Relaxed surfaces of PbCaS2 (P4/mmm)

Miller indices refer to the conventional cell with roughly a = 4.1 Å, c = 5.8 Å. A slab's termination, or an adsorbate's site, needn't be the most stable one. Unless it was free, the lattice is the bulk crystal's, which may come from another functional.

A (001) slab (3 Ca, 3 Pb and 6 S atoms), relaxed in r2SCAN+rVV10 with the first 4 atoms held:
12
Lattice="4.1231 0 0 0 4.1231 0 0 0 29.5802" pbc="T T F"
Pb 0 0 13.334
S 2.062 2.062 13.334
S 0 0 16.246
Ca 2.062 2.062 16.246
Pb 0 0 7.563
S 2.062 2.062 7.704
S 0 0 10.381
Ca 2.062 2.062 10.414
Pb 0 0 19.203
S 2.062 2.062 19.167
Ca 2.062 2.062 21.952
S 0 0 22.138

A (110) slab (5 Ca, 5 Pb and 10 S atoms), relaxed in r2SCAN+rVV10:
20
Lattice="5.8309 0 0 0 5.8241 0 0 0 26.6818" pbc="T T F"
S 2.915 0 7.465
Pb 0 0 7.557
S 0 2.912 7.659
Ca 2.915 2.912 7.685
S 0 0 10.368
Pb 2.915 0 10.366
Ca 0 2.912 10.443
S 2.915 2.912 10.475
Pb 0 0 13.341
S 2.915 0 13.341
S 0 2.912 13.341
Ca 2.915 2.912 13.341
Ca 0 2.912 16.239
S 2.915 2.912 16.207
S 0 0 16.313
Pb 2.915 0 16.316
S 0 2.912 19.023
Ca 2.915 2.912 18.997
Pb 0 0 19.125
S 2.915 0 19.217

A (210) slab (14 Ca, 14 Pb and 28 S atoms), relaxed in r2SCAN+rVV10:
56
Lattice="5.8241 0 0 0 18.439 0 0 0 27.9273" pbc="T T F"
S 0 17.569 7.458
Ca 2.912 17.762 7.744
Pb 0 1.799 8.457
S 2.912 1.866 8.597
Pb 0 11.088 8.593
S 2.912 11.148 8.646
S 0 4.616 9.351
S 0 13.697 9.35
Ca 2.912 4.575 9.547
Ca 2.912 13.654 9.562
Pb 0 16.543 10.092
Pb 0 7.269 10.211
S 2.912 16.55 10.213
S 2.912 7.251 10.365
S 0 0.884 11.105
Ca 2.912 10.037 11.144
Ca 2.912 0.916 11.244
S 0 10.169 11.2
Pb 0 3.696 12.09
Pb 0 12.939 12.138
S 2.912 3.645 12.176
S 2.912 12.918 12.216
S 0 6.506 12.884
Ca 2.912 6.48 13.024
S 0 15.711 13.023
Ca 2.912 15.675 13.033
Pb 0 0 13.964
S 2.912 0 13.964
Pb 0 9.219 13.964
S 2.912 9.219 13.964
S 0 2.728 14.905
Ca 2.912 2.764 14.894
Ca 2.912 11.959 14.904
S 0 11.933 15.043
S 2.912 5.52 15.711
Pb 0 5.5 15.789
Pb 0 14.743 15.837
S 2.912 14.794 15.751
S 0 8.27 16.727
Ca 2.912 17.523 16.684
Ca 2.912 8.402 16.783
S 0 17.555 16.822
S 2.912 11.188 17.563
S 2.912 1.889 17.714
Pb 0 11.17 17.717
Pb 0 1.896 17.835
Ca 2.912 4.785 18.365
Ca 2.912 13.864 18.38
S 0 4.742 18.577
S 0 13.823 18.576
S 2.912 7.291 19.281
Pb 0 7.351 19.335
S 2.912 16.573 19.33
Pb 0 16.64 19.47
Ca 2.912 0.677 20.183
S 0 0.87 20.47

A (100) slab (8 Ca, 8 Pb and 16 S atoms), relaxed in r2SCAN+rVV10:
32
Lattice="5.8241 0 0 0 8.2462 0 0 0 31.5123" pbc="T T F"
Pb 0 0 7.672
S 2.912 0 7.8
S 0 2.025 9.512
S 0 6.221 9.512
Ca 2.912 1.904 9.695
Ca 2.912 6.342 9.695
Pb 0 0 11.62
Pb 0 4.123 11.562
S 2.912 4.123 11.596
S 2.912 0 11.76
S 0 2.119 13.683
Ca 2.912 2.093 13.721
S 0 6.127 13.683
Ca 2.912 6.153 13.721
Pb 0 0 15.742
S 2.912 0 15.747
Pb 0 4.123 15.77
S 2.912 4.123 15.766
S 0 2.004 17.829
Ca 2.912 2.03 17.791
S 0 6.242 17.829
Ca 2.912 6.216 17.791
S 2.912 4.123 19.753
S 2.912 0 19.917
Pb 0 4.123 19.893
Pb 0 0 19.95
Ca 2.912 2.219 21.818
Ca 2.912 6.027 21.818
S 0 2.098 22
S 0 6.148 22
S 2.912 4.123 23.712
Pb 0 4.123 23.84
